Relaxed structures: Pnma Ir3Si4(100) on Pnma SrHfO3(010)

3 cells of Ir3Si4(100) on 2 of SrHfO3(010), with [001] along [100]; the film is strained by +4.1% and −0.2% in the plane and −1.0% along its normal. The learned potential PET-MAD placed the film on the substrate, for up to three pairs of terminations. DFT then relaxed up to 6 Å on each side of the interface, with the rest of the substrate held and the rest of the film rigid, and the same atoms of each slab alone.

The strained slab of Pnma Ir3Si4(100) alone (36 Ir and 48 Si atoms), relaxed in r2SCAN+rVV10:
84
Lattice="0 5.779 0 -11.5228 0 0 0 0 30.72" pbc="T T F"
Si -9.634 3.783 6.643
Si -5.793 3.783 6.643
Si -1.952 3.783 6.643
Si -7.713 1.054 7.433
Si -3.872 1.054 7.433
Si -0.031 1.054 7.433
Ir -7.713 3.357 7.987
Ir -3.873 3.357 7.987
Ir -0.032 3.357 7.987
Ir -9.634 5.649 8.06
Ir -5.793 5.649 8.061
Ir -1.952 5.649 8.06
Si -9.633 2.133 8.989
Si -5.793 2.133 8.989
Si -1.952 2.133 8.989
Si -7.712 5.075 9.772
Si -3.871 5.075 9.772
Si -0.03 5.075 9.772
Ir -9.632 0.538 10.807
Ir -5.792 0.538 10.807
Ir -1.951 0.538 10.807
Ir -7.712 2.812 10.817
Ir -3.871 2.812 10.817
Ir -0.03 2.812 10.817
Si -9.632 4.027 11.355
Si -5.791 4.027 11.355
Si -1.95 4.027 11.355
Si -7.712 0.946 12.351
Si -3.871 0.946 12.351
Si -0.03 0.946 12.351
Si -7.711 3.584 13.149
Si -3.87 3.584 13.149
Si -0.03 3.584 13.149
Ir -9.63 5.156 13.472
Ir -5.789 5.156 13.472
Ir -1.948 5.156 13.472
Ir -7.712 1.644 14.652
Ir -3.871 1.644 14.652
Ir -0.03 1.644 14.652
Si -9.631 3.216 14.976
Si -5.791 3.216 14.976
Si -1.95 3.216 14.976
Si -9.632 0.071 15.773
Si -5.791 0.071 15.773
Si -1.95 0.071 15.773
Si -7.711 2.776 16.757
Si -3.87 2.776 16.757
Si -0.029 2.776 16.757
Ir -9.631 3.993 17.311
Ir -5.79 3.993 17.311
Ir -1.949 3.993 17.311
Ir -7.712 0.498 17.35
Ir -3.871 0.498 17.35
Ir -0.03 0.498 17.35
Si -9.632 1.712 18.338
Si -5.791 1.712 18.338
Si -1.95 1.712 18.338
Si -7.712 4.602 19.123
Si -3.871 4.602 19.123
Si -0.03 4.602 19.123
Ir -7.711 1.125 20.137
Ir -3.87 1.125 20.137
Ir -0.03 1.125 20.137
Ir -9.635 3.371 20.103
Ir -5.794 3.371 20.103
Ir -1.953 3.371 20.103
Si -9.63 5.673 20.69
Si -5.79 5.673 20.69
Si -1.949 5.673 20.69
Si -7.71 3.032 21.664
Si -3.869 3.032 21.664
Si -0.028 3.032 21.664
Si -7.71 0.31 22.467
Si -3.869 0.31 22.467
Si -0.028 0.31 22.467
Ir -9.63 4.669 22.79
Ir -5.79 4.669 22.79
Ir -1.949 4.669 22.79
Ir -7.711 2.221 23.823
Ir -3.87 2.221 23.823
Ir -0.03 2.221 23.823
Si -9.63 0.901 24.114
Si -5.789 0.901 24.114
Si -1.948 0.901 24.114

The interface (20 Hf, 36 Ir, 60 O, 48 Si and 20 Sr atoms), relaxed in r2SCAN+rVV10:
184
Lattice="0 5.779 0 -11.5228 0 0 0 0 51.2" pbc="T T F"
O -8.281 2.734 6.765
O -2.52 2.734 6.765
O -6.121 5.622 6.764
O -0.359 5.622 6.764
Sr -8.524 0.218 6.904
Sr -2.763 0.218 6.904
Sr -5.874 3.11 6.908
Sr -0.113 3.11 6.908
O -10.345 1.712 8.526
O -4.584 1.712 8.526
O -9.816 4.602 8.527
O -4.055 4.602 8.527
Hf -11.508 0.022 8.76
Hf -5.747 0.022 8.76
Hf -8.657 2.91 8.76
Hf -2.896 2.91 8.76
O -7.454 1.192 9.047
O -1.693 1.192 9.047
O -6.946 4.08 9.048
O -1.184 4.08 9.048
O -11.136 0.096 10.843
O -5.375 0.096 10.843
O -9.026 2.986 10.843
O -3.264 2.986 10.843
Sr -5.78 2.741 10.86
Sr -0.018 2.741 10.86
Sr -8.621 5.629 10.858
Sr -2.86 5.629 10.858
O -7.384 1.263 12.583
O -1.622 1.263 12.583
O -7.02 4.152 12.583
O -1.258 4.152 12.583
Hf -5.761 0 12.874
Hf 0 0 12.874
Hf -8.642 2.889 12.874
Hf -2.881 2.889 12.874
O -10.264 1.627 13.166
O -4.503 1.627 13.166
O -9.901 4.516 13.166
O -4.139 4.516 13.166
Sr -8.672 0.141 14.911
Sr -2.91 0.141 14.911
O -8.249 2.81 14.911
O -2.488 2.81 14.911
Sr -11.493 3.031 14.911
Sr -5.731 3.031 14.911
O -6.154 5.7 14.911
O -0.393 5.7 14.911
O -10.264 1.627 16.656
O -4.503 1.627 16.656
O -9.901 4.516 16.656
O -4.139 4.516 16.656
Hf -5.761 0 16.947
Hf 0 0 16.947
Hf -8.642 2.889 16.947
Hf -2.881 2.889 16.947
O -7.384 1.263 17.239
O -1.622 1.263 17.239
O -7.02 4.152 17.239
O -1.258 4.152 17.239
O -11.13 0.079 18.984
O -5.369 0.079 18.984
Sr -5.791 2.748 18.984
Sr -0.03 2.748 18.984
O -9.035 2.969 18.984
O -3.273 2.969 18.984
Sr -8.612 5.638 18.984
Sr -2.851 5.638 18.984
O -1.262 4.132 20.681
O -7.009 4.172 20.715
O -7.363 1.241 20.791
O -1.629 1.276 20.84
Hf -8.635 2.878 21.021
Hf -2.905 2.891 21.026
Hf -11.507 5.752 21.009
Hf -5.732 5.759 21.013
O -9.896 4.504 21.226
O -4.105 4.551 21.172
O -10.243 1.598 21.291
O -4.52 1.646 21.361
Sr -0.041 2.995 22.925
Sr -8.541 0.009 22.992
O -8.195 3 23.005
O -0.428 5.516 22.996
Sr -2.942 5.748 23.047
O -2.623 3.152 23.131
Sr -5.743 2.995 23.169
O -5.928 5.528 23.173
O -10.168 1.466 24.406
O -9.941 4.435 24.44
O -4.354 1.494 24.664
O -1.601 1.077 24.849
Hf -11.408 5.767 24.934
O -7.28 1.464 24.958
Hf -8.837 2.836 24.977
Hf -2.749 2.624 25.129
Hf -5.811 0.22 25.173
O -0.82 3.816 25.267
O -4.18 4.37 25.321
O -7.284 4.375 25.422
Si -0.266 3.242 26.761
Si -4.075 4.342 27.037
Si -7.713 4.36 27.07
Ir -9.67 3.162 27.744
Ir -7.801 0.87 27.88
Ir -4.079 0.872 27.891
Ir -0.204 1.028 27.852
Ir -2.25 3.095 27.947
Ir -5.905 3.005 28.056
Si -9.862 5.49 28.058
Si -2.045 5.46 28.178
Si -5.926 5.406 28.383
Si -7.9 2.787 29.416
Si -0.174 2.863 29.422
Si -4.048 2.782 29.506
Si -0.185 0.089 30.113
Si -7.905 0.097 30.155
Si -4.003 0.077 30.193
Ir -9.802 4.349 30.46
Ir -2.105 4.348 30.508
Ir -5.963 4.366 30.557
Ir -4.029 2.05 31.706
Ir -0.175 2.03 31.664
Ir -7.888 2.052 31.673
Si -9.8 0.472 31.994
Si -5.962 0.501 32.016
Si -2.088 0.478 32.009
Si -9.789 3.63 32.803
Si -5.949 3.63 32.803
Si -2.108 3.63 32.803
Si -7.87 0.926 33.786
Si -4.029 0.926 33.786
Si -0.188 0.926 33.786
Ir -9.79 5.488 34.341
Ir -5.949 5.488 34.341
Ir -2.108 5.488 34.341
Ir -7.868 3.205 34.379
Ir -4.027 3.205 34.379
Ir -0.186 3.205 34.379
Si -9.789 1.989 35.369
Si -5.949 1.989 35.369
Si -2.108 1.989 35.369
Si -7.869 4.879 36.152
Si -4.028 4.879 36.152
Si -0.187 4.879 36.152
Ir -9.789 0.315 37.14
Ir -5.948 0.315 37.14
Ir -2.108 0.315 37.14
Ir -7.869 2.598 37.178
Ir -4.028 2.598 37.178
Ir -0.188 2.598 37.178
Si -9.79 3.815 37.733
Si -5.949 3.815 37.733
Si -2.108 3.815 37.733
Si -7.869 0.739 38.716
Si -4.028 0.739 38.716
Si -0.187 0.739 38.716
Si -7.869 3.376 39.513
Si -4.027 3.376 39.513
Si -0.187 3.376 39.513
Ir -9.788 4.946 39.833
Ir -5.947 4.946 39.833
Ir -2.106 4.946 39.833
Ir -7.87 1.48 41.012
Ir -4.029 1.48 41.012
Ir -0.189 1.48 41.012
Si -9.791 2.992 41.364
Si -5.95 2.992 41.364
Si -2.109 2.992 41.364
Si -9.792 5.65 42.097
Si -5.951 5.65 42.097
Si -2.11 5.65 42.097
Si -7.877 2.594 43.25
Si -4.036 2.594 43.25
Si -0.195 2.594 43.25
Ir -7.874 0.232 43.588
Ir -4.033 0.232 43.588
Ir -0.192 0.232 43.588
Ir -9.797 3.793 43.64
Ir -5.956 3.793 43.64
Ir -2.115 3.793 43.64
Si -9.794 1.364 44.435
Si -5.953 1.364 44.435
Si -2.112 1.364 44.435

The strained slab of Pnma Ir3Si4(100) alone (36 Ir and 48 Si atoms), relaxed in r2SCAN+rVV10:
84
Lattice="0 5.779 0 -11.5228 0 0 0 0 30.72" pbc="T T F"
Si -0.157 3.135 6.549
Si -7.805 4.257 6.846
Si -4.032 4.257 6.846
Ir -7.867 0.784 7.678
Ir -3.97 0.785 7.678
Ir -0.157 0.957 7.708
Ir -9.658 3.051 7.669
Ir -5.918 3.053 7.674
Ir -2.179 3.051 7.669
Si -9.859 5.369 7.953
Si -1.978 5.369 7.953
Si -5.918 5.415 8.063
Si -7.806 2.675 9.189
Si -4.031 2.675 9.189
Si -0.157 2.772 9.204
Si -0.157 0.018 9.913
Si -7.862 5.773 9.927
Si -3.975 5.773 9.927
Ir -9.764 4.249 10.26
Ir -2.072 4.249 10.26
Ir -5.918 4.263 10.267
Ir -7.832 1.963 11.437
Ir -4.005 1.963 11.437
Ir -0.157 1.953 11.429
Si -9.761 0.396 11.757
Si -5.918 0.405 11.759
Si -2.076 0.396 11.757
Si -9.758 3.548 12.556
Si -5.917 3.548 12.556
Si -2.076 3.548 12.556
Si -7.839 0.844 13.539
Si -3.998 0.844 13.539
Si -0.157 0.844 13.539
Ir -7.837 3.122 14.132
Ir -3.996 3.122 14.132
Ir -0.155 3.122 14.132
Ir -9.759 5.406 14.094
Ir -5.918 5.406 14.094
Ir -2.077 5.406 14.094
Si -9.758 1.907 15.121
Si -5.917 1.907 15.121
Si -2.076 1.907 15.121
Si -7.838 4.797 15.905
Si -3.997 4.797 15.905
Si -0.156 4.797 15.905
Ir -9.758 0.233 16.893
Ir -5.917 0.233 16.893
Ir -2.076 0.233 16.893
Ir -7.838 2.515 16.931
Ir -3.997 2.515 16.931
Ir -0.156 2.515 16.931
Si -9.759 3.733 17.485
Si -5.918 3.733 17.485
Si -2.077 3.733 17.485
Si -7.838 0.657 18.469
Si -3.997 0.657 18.469
Si -0.156 0.657 18.469
Si -7.837 3.294 19.266
Si -3.996 3.294 19.266
Si -0.155 3.294 19.266
Ir -9.757 4.864 19.586
Ir -5.916 4.864 19.586
Ir -2.075 4.864 19.586
Ir -7.839 1.398 20.765
Ir -3.998 1.398 20.765
Ir -0.158 1.398 20.765
Si -9.759 2.91 21.117
Si -5.919 2.91 21.117
Si -2.078 2.91 21.117
Si -9.761 5.568 21.85
Si -5.92 5.568 21.85
Si -2.079 5.568 21.85
Si -7.846 2.512 23.002
Si -4.005 2.512 23.002
Si -0.164 2.512 23.002
Ir -7.843 0.15 23.341
Ir -4.002 0.15 23.341
Ir -0.161 0.15 23.341
Ir -9.766 3.711 23.392
Ir -5.925 3.711 23.392
Ir -2.084 3.711 23.392
Si -9.763 1.282 24.188
Si -5.922 1.282 24.188
Si -2.081 1.282 24.188

The interface (20 Hf, 36 Ir, 60 O, 48 Si and 20 Sr atoms), relaxed in r2SCAN+rVV10:
184
Lattice="0 5.779 0 -11.5228 0 0 0 0 51.2" pbc="T T F"
O -7.289 1.351 6.59
O -1.528 1.351 6.59
O -7.109 4.239 6.583
O -1.347 4.239 6.583
Hf -5.817 0.008 6.839
Hf -0.056 0.008 6.839
Hf -8.586 2.899 6.84
Hf -2.824 2.899 6.84
O -10.14 1.493 7.021
O -4.378 1.493 7.021
O -10.02 4.384 7.021
O -4.259 4.384 7.021
Sr -11.479 2.965 8.65
Sr -5.717 2.965 8.65
Sr -8.687 0.076 8.653
Sr -2.925 0.076 8.653
O -8.272 2.837 8.779
O -2.511 2.837 8.779
O -6.127 5.722 8.778
O -0.365 5.722 8.778
O -10.284 1.646 10.519
O -4.523 1.646 10.519
O -9.88 4.537 10.522
O -4.118 4.537 10.522
Hf -8.653 2.878 10.825
Hf -2.892 2.878 10.825
Hf -11.515 5.767 10.825
Hf -5.754 5.767 10.825
O -7.384 1.263 11.103
O -1.622 1.263 11.103
O -7.02 4.152 11.103
O -1.258 4.152 11.103
O -11.13 0.079 12.848
O -5.369 0.079 12.848
Sr -5.791 2.748 12.848
Sr -0.03 2.748 12.848
O -9.035 2.969 12.848
O -3.273 2.969 12.848
Sr -8.612 5.638 12.848
Sr -2.851 5.638 12.848
O -7.384 1.263 14.593
O -1.622 1.263 14.593
O -7.02 4.152 14.593
O -1.258 4.152 14.593
Hf -5.761 0 14.885
Hf 0 0 14.885
Hf -8.642 2.889 14.885
Hf -2.881 2.889 14.885
O -10.264 1.627 15.176
O -4.503 1.627 15.176
O -9.901 4.516 15.176
O -4.139 4.516 15.176
Sr -8.672 0.141 16.921
Sr -2.91 0.141 16.921
O -8.249 2.81 16.921
O -2.488 2.81 16.921
Sr -11.493 3.031 16.921
Sr -5.731 3.031 16.921
O -6.154 5.7 16.921
O -0.393 5.7 16.921
O -10.264 1.627 18.666
O -4.503 1.627 18.666
O -9.901 4.516 18.666
O -4.139 4.516 18.666
Hf -5.761 0 18.958
Hf 0 0 18.958
Hf -8.642 2.889 18.958
Hf -2.881 2.889 18.958
O -7.384 1.263 19.249
O -1.622 1.263 19.249
O -7.02 4.152 19.249
O -1.258 4.152 19.249
O -11.161 0.133 20.947
Sr -5.847 2.744 21.003
Sr -11.51 2.757 21.019
O -8.962 2.915 20.966
O -3.351 2.98 21.021
Sr -8.657 5.643 21
Sr -2.806 5.608 20.96
O -5.355 0.071 21.062
O -1.68 1.244 22.705
O -1.372 4.166 22.679
O -6.977 4.165 22.817
O -7.388 1.227 22.887
Hf -2.907 2.833 23.027
Hf -8.667 2.872 23.043
O -9.925 4.52 23.001
Hf -0.041 5.762 23.021
Hf -5.704 0.003 23.064
O -10.291 1.622 23.286
O -4.574 1.675 23.374
O -4.168 4.492 23.571
Sr -8.731 5.712 24.866
Sr -5.98 3.031 25.032
O -8.501 3.213 24.984
O -0.248 5.473 24.963
O -2.333 2.646 25.108
Sr -11.249 3.067 25.132
Sr -2.642 5.595 25.207
O -6.226 0.126 25.343
Si -2.519 2.417 26.762
Si -6.214 0.531 26.987
Si -10.134 0.883 27.474
Ir -4.542 2.014 27.9
Ir -8.044 1.87 28.034
Ir -0.539 2.064 28.147
Ir -6.173 4.198 28.218
Ir -10.172 4.316 28.197
Ir -2.53 4.201 28.257
Si -0.673 5.525 28.426
Si -8.129 5.365 28.527
Si -4.305 5.573 28.5
Si -10.049 2.417 29.61
Si -6.305 2.242 29.711
Si -2.476 2.288 29.673
Si -10.14 5.114 30.425
Si -6.266 5.134 30.425
Si -2.427 5.171 30.452
Ir -8.216 0.866 30.735
Ir -0.493 0.89 30.75
Ir -4.369 0.958 30.715
Ir -10.102 3.158 31.9
Ir -6.283 3.183 31.891
Ir -2.441 3.189 31.896
Si -8.202 4.715 32.236
Si -4.36 4.741 32.226
Si -0.514 4.722 32.236
Si -8.203 1.57 33.028
Si -4.362 1.57 33.028
Si -0.521 1.57 33.028
Si -10.124 4.274 34.011
Si -6.284 4.274 34.011
Si -2.443 4.274 34.011
Ir -10.123 1.996 34.604
Ir -6.282 1.996 34.604
Ir -2.441 1.996 34.604
Ir -8.204 5.491 34.566
Ir -4.363 5.491 34.566
Ir -0.522 5.491 34.566
Si -8.203 3.211 35.593
Si -4.362 3.211 35.593
Si -0.521 3.211 35.593
Si -10.124 0.321 36.377
Si -6.283 0.321 36.377
Si -2.442 0.321 36.377
Ir -10.124 2.603 37.403
Ir -6.283 2.603 37.403
Ir -2.442 2.603 37.403
Ir -8.203 4.885 37.365
Ir -4.362 4.885 37.365
Ir -0.521 4.885 37.365
Si -8.204 1.385 37.957
Si -4.363 1.385 37.957
Si -0.522 1.385 37.957
Si -10.123 4.461 38.941
Si -6.283 4.461 38.941
Si -2.442 4.461 38.941
Si -10.123 1.824 39.738
Si -6.282 1.824 39.738
Si -2.441 1.824 39.738
Ir -8.202 0.254 40.058
Ir -4.361 0.254 40.058
Ir -0.52 0.254 40.058
Ir -10.125 3.72 41.237
Ir -6.284 3.72 41.237
Ir -2.443 3.72 41.237
Si -8.205 2.208 41.589
Si -4.364 2.208 41.589
Si -0.523 2.208 41.589
Si -8.206 5.329 42.322
Si -4.365 5.329 42.322
Si -0.524 5.329 42.322
Si -10.132 2.606 43.474
Si -6.291 2.606 43.474
Si -2.45 2.606 43.474
Ir -10.129 4.968 43.813
Ir -6.287 4.968 43.813
Ir -2.447 4.968 43.813
Ir -8.211 1.407 43.864
Ir -4.37 1.407 43.864
Ir -0.529 1.407 43.864
Si -8.208 3.836 44.66
Si -4.367 3.836 44.66
Si -0.526 3.836 44.66
